Relaxed surfaces of YMgO (Cmce)

Miller indices refer to the conventional cell with roughly a = 15.9 Å, b = 5.7 Å, c = 5.7 Å. A slab's termination, or an adsorbate's site, needn't be the most stable one. Unless it was free, the lattice is the bulk crystal's, which may come from another functional.

A (100) slab with H added as an adsorbate (HMg4O4Y4), relaxed in RPBE with the first 4 atoms held:
13
Lattice="5.713 0 0 0 5.7291 0 0 0 20.3321" pbc="T T F"
Mg 1.303 0.793 6.399
Mg 4.159 2.072 6.399
Mg 1.554 3.657 6.399
Mg 4.41 4.936 6.399
Y 2.804 0.097 9.378
Y 0.072 2.829 9.375
O 4.297 4.33 10.198
O 4.295 1.465 10.549
O 1.44 4.326 10.547
O 1.438 1.461 10.569
Y 2.976 3.006 11.426
Y 5.616 5.65 11.426
H 4.294 4.329 12.77

A (100) slab with Y4O4 beyond the crystal's formula (Mg4O8Y8), relaxed in r2SCAN:
20
Lattice="5.6335 0 0 0 5.6501 0 0 0 25.2753" pbc="T T F"
Y 2.817 0 7.776
Y 0 2.825 7.776
O 1.407 1.413 8.704
O 4.224 1.412 8.704
O 1.409 4.238 8.704
O 4.226 4.237 8.704
Y 0 0 9.813
Y 2.817 2.825 9.813
Mg 3.828 1.006 12.638
Mg 1.012 1.819 12.638
Mg 4.622 3.831 12.638
Mg 1.805 4.644 12.638
Y 0 0 15.462
Y 2.817 2.825 15.462
O 1.407 1.413 16.571
O 4.224 1.412 16.571
O 1.409 4.238 16.571
O 4.226 4.237 16.571
Y 2.817 0 17.5
Y 0 2.825 17.5

A (100) slab with Y8O6 beyond the crystal's formula (Mg8O14Y16), relaxed in r2SCAN:
38
Lattice="5.6501 0 0 0 11.2669 0 0 0 25.2753" pbc="T T F"
Y 2.859 0.011 7.785
Y 0.034 2.845 7.757
Y 2.835 5.654 7.778
Y 0.054 8.483 7.793
O 1.434 1.43 8.674
O 4.249 4.221 8.687
O 1.416 4.256 8.722
O 1.443 7.064 8.728
O 4.265 7.063 8.698
O 4.294 9.902 8.707
O 1.475 9.873 8.752
Y 2.81 2.868 9.835
Y 0.011 5.647 9.81
Y 2.876 8.473 9.831
Y 0.084 11.263 9.862
Mg 3.822 1.012 12.521
Mg 0.999 1.815 12.643
Mg 1.818 4.623 12.634
Mg 3.832 6.644 12.641
Mg 1.004 7.431 12.625
Mg 4.651 9.452 12.632
Mg 4.646 3.836 12.65
Mg 1.828 10.255 12.754
Y 5.566 0.004 15.413
Y 2.774 2.794 15.444
Y 2.84 8.399 15.441
Y 5.639 5.62 15.465
O 4.175 1.394 16.523
O 4.207 4.203 16.547
O 1.356 1.365 16.568
O 1.385 4.204 16.578
O 1.401 7.046 16.589
O 4.234 7.011 16.554
O 4.216 9.837 16.601
Y 5.596 2.784 17.482
Y 2.815 5.613 17.497
Y 5.616 8.422 17.518
Y 2.791 11.256 17.49

A (100) slab with Y6O6 beyond the crystal's formula (Mg10O16Y16), relaxed in r2SCAN:
42
Lattice="5.6335 0 0 0 11.3001 0 0 0 31.1363" pbc="T T F"
Mg 0.008 2.82 8.461
Y 2.824 8.471 10.632
Y 0.004 0.097 10.665
Y 2.823 2.821 10.697
Y 0.009 5.546 10.665
O 1.414 7.053 11.537
O 4.233 7.055 11.537
O 1.413 9.887 11.536
O 4.232 9.889 11.537
O 1.417 1.409 11.715
O 4.223 1.41 11.715
O 1.423 4.232 11.714
O 4.23 4.234 11.714
Y 0.006 8.471 12.627
Y 2.825 5.678 12.709
Y 2.82 11.265 12.709
Y 0.006 2.822 12.787
Mg 1.001 6.667 15.507
Mg 3.821 7.459 15.518
Mg 1.814 9.491 15.522
Mg 4.633 10.282 15.508
Mg 1 1.018 15.628
Mg 3.82 1.809 15.614
Mg 1.813 3.841 15.619
Mg 4.633 4.633 15.629
Y 5.628 8.479 18.349
Y 2.813 0.035 18.427
Y 2.808 5.622 18.427
Y 5.627 2.829 18.51
O 1.404 7.066 19.422
O 4.211 7.068 19.422
O 1.41 9.89 19.421
O 4.217 9.892 19.421
O 1.401 1.411 19.599
O 4.22 1.413 19.6
O 1.4 4.245 19.599
O 4.219 4.247 19.6
Y 2.81 8.479 20.439
Y 2.81 2.829 20.504
Y 5.625 5.755 20.471
Y 5.629 11.203 20.471
Mg 5.626 8.48 22.676

A (100) slab with Mg8 beyond the crystal's formula (Mg16O8Y8), relaxed in r2SCAN:
32
Lattice="5.6501 0 0 0 11.2669 0 0 0 23.2182" pbc="T T F"
Mg 3.421 2.112 7.059
Mg 5.054 4.928 7.059
Mg 3.421 7.745 7.059
Mg 5.054 10.562 7.059
Mg 0.556 2.112 7.988
Mg 2.269 4.929 7.988
Mg 0.556 7.745 7.988
Mg 2.269 10.562 7.988
Y 2.828 2.113 10.578
Y 5.647 4.93 10.578
Y 2.828 7.747 10.578
Y 5.647 10.563 10.578
O 1.413 0.705 11.609
O 4.238 0.705 11.609
O 1.413 3.522 11.609
O 4.238 3.522 11.609
O 1.413 6.338 11.609
O 4.238 6.339 11.609
O 1.413 9.155 11.609
O 4.238 9.155 11.609
Y 5.647 2.113 12.64
Y 2.828 4.93 12.64
Y 5.647 7.747 12.64
Y 2.828 10.563 12.64
Mg 2.269 2.112 15.23
Mg 0.556 4.929 15.23
Mg 2.269 7.745 15.23
Mg 0.556 10.562 15.23
Mg 5.054 2.112 16.159
Mg 3.421 4.928 16.159
Mg 5.054 7.745 16.159
Mg 3.421 10.562 16.159

A (100) slab with Mg6 beyond the crystal's formula (Mg22O16Y16), relaxed in r2SCAN:
54
Lattice="7.9787 0 0 0.0235 7.9786 0 0 0 31.1363" pbc="T T F"
Mg 3.592 3.807 7.114
Mg 7.796 7.593 7.114
Mg 0.538 4.537 7.231
Mg 2.663 6.656 7.777
Mg 6.325 2.352 7.979
Mg 1.636 1.776 8.064
Mg 5.758 5.643 8.063
Y 3.981 0.013 10.563
Y 7.976 0.01 10.568
Y 3.989 4.009 10.568
Y 7.976 3.997 10.597
O 1.992 0.009 11.604
O 5.977 0.015 11.577
O 3.988 2.006 11.577
O 7.976 2.002 11.626
O 2.003 4.009 11.608
O 5.976 4.003 11.626
O 3.994 6.008 11.604
O 7.993 5.999 11.607
Y 1.999 2.006 12.63
Y 5.975 2.002 12.634
Y 2.006 6 12.645
Y 5.991 6.005 12.63
Mg 6.549 0.017 15.564
Mg 3.975 1.43 15.558
Mg 0.026 2.559 15.578
Mg 2.571 4.005 15.562
Mg 5.431 3.972 15.573
Mg 7.975 5.421 15.564
Mg 4.029 6.547 15.572
Mg 1.454 7.963 15.574
Y 2.002 1.983 18.506
Y 6.005 1.988 18.502
Y 2.018 5.968 18.491
Y 6.012 5.963 18.506
O 4.004 1.988 19.511
O 2.009 3.98 19.532
O 0.031 5.96 19.532
O 4.01 5.969 19.529
O 2.021 7.959 19.529
O 6.027 7.965 19.51
O 0.013 1.983 19.559
O 6.003 3.974 19.559
Y 4.028 7.971 20.54
Y 0.02 3.976 20.573
Y 4.003 3.979 20.568
Y 0.036 7.959 20.568
Mg 2.365 2.214 23.073
Mg 6.245 6.325 23.073
Mg 5.654 1.637 23.158
Mg 1.362 5.312 23.359
Mg 3.487 7.431 23.905
Mg 0.409 0.182 24.022
Mg 4.207 4.375 24.022

A (100) slab with Mg6 beyond the crystal's formula (Mg22O16Y16), relaxed in r2SCAN:
54
Lattice="5.6501 0 0 0 11.2669 0 0 0 31.1363" pbc="T T F"
Mg 5.593 0.419 7.043
Mg 2.792 2.09 7.174
Mg 0.168 6.012 7.183
Mg 2.759 10.413 7.8
Mg 5.636 3.215 8.082
Mg 2.973 5.178 8.064
Mg 5.569 8.815 8.11
Y 2.825 2.842 10.595
Y 5.649 5.633 10.606
Y 2.822 8.431 10.585
Y 5.648 11.258 10.559
O 1.413 1.402 11.577
O 4.236 1.4 11.579
O 1.41 4.226 11.648
O 1.415 7.043 11.625
O 4.235 7.039 11.627
O 1.41 9.859 11.601
O 4.231 9.855 11.601
O 4.235 4.224 11.653
Y 2.822 -0.001 12.629
Y 5.649 2.799 12.643
Y 5.648 8.457 12.645
Y 2.824 5.637 12.673
Mg 4.654 1.025 15.555
Mg 1.827 1.793 15.55
Mg 3.823 3.84 15.586
Mg 0.997 4.609 15.581
Mg 4.654 6.658 15.579
Mg 1.827 7.427 15.581
Mg 3.823 9.474 15.555
Mg 0.996 10.242 15.557
Y 0.001 2.835 18.493
Y 2.828 5.634 18.508
Y 0.002 8.444 18.491
Y 2.826 11.264 18.463
O 1.415 1.409 19.484
O 4.24 1.407 19.488
O 1.419 7.045 19.535
O 4.24 7.042 19.535
O 1.415 9.861 19.51
O 4.235 9.858 19.511
O 1.414 4.234 19.557
O 4.237 4.231 19.559
Y 0.001 0.001 20.53
Y 2.825 2.792 20.541
Y 0.002 5.642 20.578
Y 2.828 8.469 20.551
Mg 0.081 8.085 23.026
Mg 2.677 0.456 23.072
Mg 0.014 2.418 23.055
Mg 2.891 6.487 23.336
Mg 2.858 3.544 23.963
Mg 5.482 10.888 23.953
Mg 0.057 5.214 24.093

A (100) slab with Mg4 beyond the crystal's formula (Mg20O16Y16), relaxed in r2SCAN:
52
Lattice="5.6335 0 0 0 11.3001 0 0 0 31.1363" pbc="T T F"
Mg 0.012 0.587 7.17
Mg 2.827 2.265 7.164
Mg 0.012 3.539 7.944
Mg 2.831 10.616 7.954
Mg 2.831 5.483 8.2
Mg 0.018 8.67 8.203
Y 2.834 2.85 10.559
Y 0.016 5.691 10.6
Y 2.833 8.46 10.605
Y 0.018 11.292 10.564
O 1.425 1.421 11.569
O 4.241 1.424 11.569
O 1.426 4.247 11.609
O 4.243 4.25 11.611
O 1.427 9.896 11.621
O 4.244 9.9 11.62
O 1.422 7.072 11.655
O 4.24 7.075 11.655
Y 2.835 0.02 12.627
Y 0.017 2.828 12.619
Y 2.832 5.647 12.66
Y 0.016 8.497 12.668
Mg 1.021 1.001 15.546
Mg 3.834 1.821 15.552
Mg 1.797 3.826 15.558
Mg 4.617 4.646 15.562
Mg 1.017 6.655 15.575
Mg 3.837 7.474 15.579
Mg 1.799 9.479 15.584
Mg 4.613 10.3 15.591
Y 5.617 2.803 18.468
Y 2.801 5.653 18.476
Y 5.617 8.472 18.517
Y 2.799 11.28 18.51
O 1.39 1.4 19.517
O 4.206 1.404 19.516
O 1.394 4.225 19.481
O 4.211 4.228 19.481
O 1.39 7.05 19.526
O 4.207 7.054 19.527
O 1.393 9.876 19.567
O 4.209 9.879 19.567
Y 2.801 2.84 20.532
Y 5.618 5.609 20.537
Y 5.616 0.008 20.572
Y 2.8 8.45 20.577
Mg 5.616 2.63 22.934
Mg 2.803 5.817 22.936
Mg 2.803 0.684 23.183
Mg 5.621 7.761 23.192
Mg 2.806 9.035 23.972
Mg 5.621 10.713 23.967

A (100) slab with Mg4 beyond the crystal's formula (Mg20O16Y16), relaxed in r2SCAN:
52
Lattice="5.6501 0 0 0 11.2669 0 0 0 31.1363" pbc="T T F"
Mg 1.633 1.88 7.673
Mg 4.017 3.753 7.673
Mg 3.856 6.992 7.692
Mg 1.794 9.908 7.692
Mg 4.565 0.445 7.769
Mg 1.085 5.189 7.769
Y 0 8.45 10.533
Y 2.792 0.038 10.633
Y 0 2.817 10.631
Y 2.858 5.596 10.633
O 4.225 1.41 11.65
O 1.425 4.223 11.65
O 4.258 7.049 11.588
O 1.417 7.051 11.557
O 4.233 9.85 11.557
O 1.392 9.852 11.588
O 1.395 1.414 11.674
O 4.255 4.219 11.674
Y 2.825 8.45 12.618
Y 2.825 2.817 12.71
Y 0.023 5.657 12.661
Y 5.627 11.243 12.661
Mg 3.82 6.659 15.532
Mg 0.994 7.425 15.548
Mg 4.656 9.476 15.548
Mg 1.83 10.241 15.532
Mg 3.82 1.026 15.604
Mg 0.994 1.791 15.588
Mg 4.656 3.842 15.588
Mg 1.83 4.608 15.604
Y 2.825 8.45 18.427
Y 0.023 0.024 18.475
Y 2.825 2.817 18.519
Y 5.627 5.61 18.475
O 4.258 1.415 19.548
O 1.392 4.218 19.548
O 1.395 7.048 19.462
O 4.225 7.044 19.487
O 1.425 9.857 19.487
O 4.255 9.853 19.462
O 1.417 1.417 19.58
O 4.233 4.216 19.58
Y 2.792 5.671 20.504
Y 0 8.45 20.505
Y 2.858 11.229 20.504
Y 0 2.817 20.603
Mg 3.856 1.359 23.445
Mg 1.794 4.275 23.445
Mg 4.565 6.078 23.367
Mg 1.085 10.822 23.367
Mg 1.633 7.514 23.463
Mg 4.017 9.387 23.463

A (100) slab with OH added as an adsorbate (HMg4O5Y4), relaxed in RPBE with the first 4 atoms held:
14
Lattice="5.713 0 0 0 5.7291 0 0 0 20.3321" pbc="T T F"
Mg 1.303 0.793 6.399
Mg 4.159 2.072 6.399
Mg 1.554 3.657 6.399
Mg 4.41 4.936 6.399
Y 0.062 2.927 9.39
Y 2.792 5.656 9.388
O 4.281 1.431 10.197
O 1.426 1.426 10.544
O 4.283 4.295 10.548
O 1.426 4.29 10.603
Y 5.601 0.108 11.451
Y 2.964 2.748 11.451
O 4.286 1.43 12.867
H 4.286 1.432 13.835
